Relaxed structures: amorphous P0.7Mg0.3O2.05 on GaN

The learned potential PET-MAD made the insulator by melting and quenching. DFT then relaxed each cell, the stacks only partly.

A periodic stack with two interfaces, and hydrogen caps where the channel is cut (Ga120H18Mg12N120O91P28), relaxed in r2SCAN:
389
Lattice="9.5674 5.5237 0 -9.5674 5.5237 0 0 0 46.8883" pbc="T T T"
Ga -6.4 5.48 0.012
Ga 3.135 5.514 0.041
Ga -1.571 8.284 -0.002
Ga 1.587 8.288 0.044
Ga -0.019 5.528 0.107
Ga 4.752 8.28 0.149
Ga -0.025 11.028 0.052
N 3.179 1.844 0.538
N 4.788 4.606 0.539
N -3.18 7.324 0.545
N -0.006 1.848 0.583
N -1.636 4.605 0.62
N 6.355 7.357 0.649
N -4.812 4.596 0.73
N 1.58 4.605 0.736
N 7.937 4.583 0.656
N 3.155 7.344 0.671
N -0.008 7.368 0.683
N 1.595 10.121 0.707
Ga 3.189 1.843 2.543
Ga 4.793 4.604 2.54
Ga -3.186 7.356 2.544
Ga 0.001 1.845 2.565
Ga -7.968 4.603 2.615
Ga -4.786 4.608 2.63
Ga -1.608 4.603 2.579
Ga 1.595 4.603 2.635
Ga 7.963 4.601 2.587
Ga -0.002 7.37 2.61
Ga 3.179 7.362 2.615
Ga 6.38 7.357 2.587
N 0 0 3.237
N -4.784 2.762 3.237
N -1.595 2.762 3.237
N 1.595 2.762 3.237
N 4.784 2.762 3.237
N -6.378 5.524 3.237
N -3.189 5.524 3.237
N 0 5.524 3.237
N 3.189 5.524 3.237
N 6.378 5.524 3.237
N -1.595 8.286 3.237
N 1.595 8.286 3.237
Ga 0 0 5.194
Ga -4.784 2.762 5.194
Ga -1.595 2.762 5.194
Ga 1.595 2.762 5.194
Ga 4.784 2.762 5.194
Ga -6.378 5.524 5.194
Ga -3.189 5.524 5.194
Ga 0 5.524 5.194
Ga 3.189 5.524 5.194
Ga 6.378 5.524 5.194
Ga -1.595 8.286 5.194
Ga 1.595 8.286 5.194
N -3.189 1.841 5.835
N 0 1.841 5.835
N 3.189 1.841 5.835
N -7.973 4.603 5.835
N -4.784 4.603 5.835
N -1.595 4.603 5.835
N 1.595 4.603 5.835
N 4.784 4.603 5.835
N 7.973 4.603 5.835
N -3.189 7.365 5.835
N 0 7.365 5.835
N 3.189 7.365 5.835
Ga -3.189 1.841 7.792
Ga 0 1.841 7.792
Ga 3.189 1.841 7.792
Ga -7.973 4.603 7.792
Ga -4.784 4.603 7.792
Ga -1.595 4.603 7.792
Ga 1.595 4.603 7.792
Ga 4.784 4.603 7.792
Ga 7.973 4.603 7.792
Ga -3.189 7.365 7.792
Ga 0 7.365 7.792
Ga 3.189 7.365 7.792
N 0 0 8.432
N -4.784 2.762 8.432
N -1.595 2.762 8.432
N 1.595 2.762 8.432
N 4.784 2.762 8.432
N -6.378 5.524 8.432
N -3.189 5.524 8.432
N 0 5.524 8.432
N 3.189 5.524 8.432
N 6.378 5.524 8.432
N -1.595 8.286 8.432
N 1.595 8.286 8.432
Ga 0 0 10.389
Ga -4.784 2.762 10.389
Ga -1.595 2.762 10.389
Ga 1.595 2.762 10.389
Ga 4.784 2.762 10.389
Ga -6.378 5.524 10.389
Ga -3.189 5.524 10.389
Ga 0 5.524 10.389
Ga 3.189 5.524 10.389
Ga 6.378 5.524 10.389
Ga -1.595 8.286 10.389
Ga 1.595 8.286 10.389
N -3.189 1.841 11.029
N 0 1.841 11.029
N 3.189 1.841 11.029
N -7.973 4.603 11.029
N -4.784 4.603 11.029
N -1.595 4.603 11.029
N 1.595 4.603 11.029
N 4.784 4.603 11.029
N 7.973 4.603 11.029
N -3.189 7.365 11.029
N 0 7.365 11.029
N 3.189 7.365 11.029
H -3.189 1.841 12.049
H 0 1.841 12.049
H 3.189 1.841 12.049
H -7.973 4.603 12.049
H -1.595 4.603 12.049
H 4.784 4.603 12.049
H -3.189 7.365 12.049
H 0 7.365 12.049
H 3.189 7.365 12.049
H -3.189 1.841 16.009
H 0 1.841 16.009
H 3.189 1.841 16.009
H -7.973 4.603 16.009
H -1.595 4.603 16.009
H 4.784 4.603 16.009
H -3.189 7.365 16.009
H 0 7.365 16.009
H 3.189 7.365 16.009
N -3.189 1.841 17.029
N 0 1.841 17.029
N 3.189 1.841 17.029
N -7.973 4.603 17.029
N -4.784 4.603 17.029
N -1.595 4.603 17.029
N 1.595 4.603 17.029
N 4.784 4.603 17.029
N 7.973 4.603 17.029
N -3.189 7.365 17.029
N 0 7.365 17.029
N 3.189 7.365 17.029
Ga 0 0 17.669
Ga -4.784 2.762 17.669
Ga -1.595 2.762 17.669
Ga 1.595 2.762 17.669
Ga 4.784 2.762 17.669
Ga -6.378 5.524 17.669
Ga -3.189 5.524 17.669
Ga 0 5.524 17.669
Ga 3.189 5.524 17.669
Ga 6.378 5.524 17.669
Ga -1.595 8.286 17.669
Ga 1.595 8.286 17.669
N 0 0 19.626
N -4.784 2.762 19.626
N -1.595 2.762 19.626
N 1.595 2.762 19.626
N 4.784 2.762 19.626
N -6.378 5.524 19.626
N -3.189 5.524 19.626
N 0 5.524 19.626
N 3.189 5.524 19.626
N 6.378 5.524 19.626
N -1.595 8.286 19.626
N 1.595 8.286 19.626
Ga -3.189 1.841 20.266
Ga 0 1.841 20.266
Ga 3.189 1.841 20.266
Ga -7.973 4.603 20.266
Ga -4.784 4.603 20.266
Ga -1.595 4.603 20.266
Ga 1.595 4.603 20.266
Ga 4.784 4.603 20.266
Ga 7.973 4.603 20.266
Ga -3.189 7.365 20.266
Ga 0 7.365 20.266
Ga 3.189 7.365 20.266
N -3.189 1.841 22.223
N 0 1.841 22.223
N 3.189 1.841 22.223
N -7.973 4.603 22.223
N -4.784 4.603 22.223
N -1.595 4.603 22.223
N 1.595 4.603 22.223
N 4.784 4.603 22.223
N 7.973 4.603 22.223
N -3.189 7.365 22.223
N 0 7.365 22.223
N 3.189 7.365 22.223
Ga 0 0 22.863
Ga -4.784 2.762 22.863
Ga -1.595 2.762 22.863
Ga 1.595 2.762 22.863
Ga 4.784 2.762 22.863
Ga -6.378 5.524 22.863
Ga -3.189 5.524 22.863
Ga 0 5.524 22.863
Ga 3.189 5.524 22.863
Ga 6.378 5.524 22.863
Ga -1.595 8.286 22.863
Ga 1.595 8.286 22.863
N 0 0 24.82
N -4.784 2.762 24.82
N -1.595 2.762 24.82
N 1.595 2.762 24.82
N 4.784 2.762 24.82
N -6.378 5.524 24.82
N -3.189 5.524 24.82
N 0 5.524 24.82
N 3.189 5.524 24.82
N 6.378 5.524 24.82
N -1.595 8.286 24.82
N 1.595 8.286 24.82
Ga 0.007 1.842 25.447
Ga 3.194 1.849 25.449
Ga -7.966 4.606 25.416
Ga 7.955 4.605 25.448
Ga -3.193 7.362 25.41
Ga -3.184 1.838 25.502
Ga -4.77 4.597 25.464
Ga -1.591 4.622 25.47
Ga 1.592 4.59 25.519
Ga 4.772 4.606 25.501
Ga 0.004 7.361 25.472
Ga 3.188 7.362 25.47
N -7.939 4.634 27.331
N -3.187 7.363 27.296
N 0.008 1.816 27.393
N -4.73 4.569 27.425
N 7.917 4.614 27.392
N -1.579 4.653 27.42
N -6.338 7.371 27.38
N 0.027 7.371 27.431
N 3.188 7.36 27.419
N -3.155 1.841 27.526
N 1.577 4.529 27.525
N 4.732 4.623 27.492
Ga -6.326 5.518 27.947
Ga -0.005 11.015 27.921
Ga -1.529 2.812 28.008
Ga -3.174 5.572 28.048
Ga -4.741 8.264 28.022
Ga -1.609 8.281 27.951
Ga 1.616 8.329 28.003
Ga 1.615 2.637 28.115
Ga 6.345 5.497 28.143
Ga 4.774 8.27 28.088
Ga 0.006 5.533 28.16
Ga 3.125 5.547 28.151
O -0.773 3.304 29.674
O -1.914 8.2 29.742
O -0.102 10.61 29.704
O 1.752 1.8 29.827
O -6.014 5.59 29.768
O -4.418 8.013 29.821
O 1.709 8.82 29.783
O -3.01 5.921 29.865
O 4.461 8.07 29.908
O 6 5.415 29.992
O 0.241 5.846 29.991
O 2.719 5.912 29.958
P -3.093 7.395 30.382
P 0.774 9.721 30.586
O -2.873 2.824 30.658
P -6.918 6.413 30.681
P 1.497 5.556 30.831
P -1.368 3.111 31.063
P -4.374 2.714 31.229
O 1.579 4.188 31.419
P 5.563 5.242 31.445
O -7.853 5.266 31.393
O -0.804 1.693 31.503
O 0.034 8.974 31.599
O 4.343 4.46 31.743
O -6.289 7.058 31.859
O -2.961 7.557 31.86
O 5.253 6.795 31.983
O -1.243 4.129 32.117
O 1.455 6.603 32.076
O -4.775 3.708 32.207
O 6.737 4.946 32.381
Mg 2.9 3.295 32.584
Mg -1.594 8.825 32.599
P -0.451 1.371 33.051
O 9.187 5.401 33.236
O 0.916 1.96 33.356
P 0.699 6.602 33.502
O -0.457 7.509 33.573
Mg -7.982 5.547 33.728
O -1.619 2.008 33.792
Mg 6.337 6.377 33.896
O 0.534 5.216 34.019
Mg -1.134 4.062 34.207
O 1.913 7.335 34.414
O 3.455 3.233 34.53
O -6.212 5.384 34.54
O 5.229 5.035 34.766
O -2.619 5.25 34.757
O -3.681 2.134 35.33
P 4.05 4.331 35.334
O 2.875 5.401 35.531
O -8.759 5.55 35.615
P -5.703 5.908 35.816
O -4.42 6.75 35.763
P 2.319 6.805 35.836
P -2.82 6.225 35.858
O -0.759 3.319 36.04
O -2.023 7.4 36.132
O 3.592 7.662 36.306
O -6.783 6.715 36.642
P 5.142 7.457 36.575
O 4.33 3.93 36.846
O -5.365 4.73 36.818
P -8.268 6.086 36.894
O 1.289 6.894 36.864
O -2.978 5.289 37.23
P 0.049 3.294 37.279
O 5.408 6.123 37.297
O 1.248 4.148 37.404
O 0.51 1.715 37.533
O -4.006 2.968 37.678
P -4.166 4.537 37.86
O -8.124 4.948 37.933
P 4.562 4.947 38.101
O -0.887 3.487 38.531
O 3.303 5.598 38.525
Mg 1.297 5.812 38.629
O 5.5 4.326 39.039
O -4.44 4.875 39.237
O -0.194 6.869 39.351
O -7.055 6.394 39.517
P -7.858 5.018 39.577
O -2.611 7.384 40.033
O 2.61 9.432 39.975
P -0.558 3.915 40.09
O 0.877 4.428 40.148
O 0.376 10.723 40.2
O -1.616 5.047 40.281
P -1.304 6.693 40.359
O 3.667 2.872 40.506
Mg -3.917 8.691 40.685
O -3.821 2.668 40.945
O -0.845 2.738 40.913
P -6.52 7.05 40.918
Mg -5.102 4.189 41.098
O 7.067 6.005 41.263
Mg -0.463 0.914 41.489
O -5.524 6.099 41.477
O 1.774 1.83 41.69
P 5.962 6.923 41.724
Mg 2.214 3.818 41.789
O -0.934 6.897 41.806
O 4.628 6.251 42.053
O -3.445 8.782 42.766
Mg -1.596 8.17 43.03
O 3.701 3.649 43.119
O -5.066 4.036 43.075
O 1.334 4.953 43.062
O 0.05 9.297 43.076
O 6.389 7.357 43.325
O -0.698 1.327 43.351
P 5.014 3.608 43.831
Mg 4.29 6.54 43.955
P -1.859 1.651 44.204
P -4.973 4.276 44.531
P 1.42 4.851 44.542
O 5.295 4.931 44.584
P 0.226 9.26 44.56
O -4.49 8.035 44.949
O -1.691 2.951 45.02
O -3.678 4.968 45.046
O -1.152 8.537 45.047
O 1.575 3.402 45.087
O -6.179 5.058 45.11
O 2.698 5.681 45.075
O 1.374 8.365 45.081
O 0.175 5.513 45.173
O 4.543 8.31 45.172
O 0.355 10.641 45.19
O 7.445 6.087 45.271
Ga 6.411 5.538 46.741
Ga -3.261 5.45 46.823
Ga -4.768 8.269 46.763
Ga -1.629 2.768 46.859
Ga 1.574 2.817 46.855
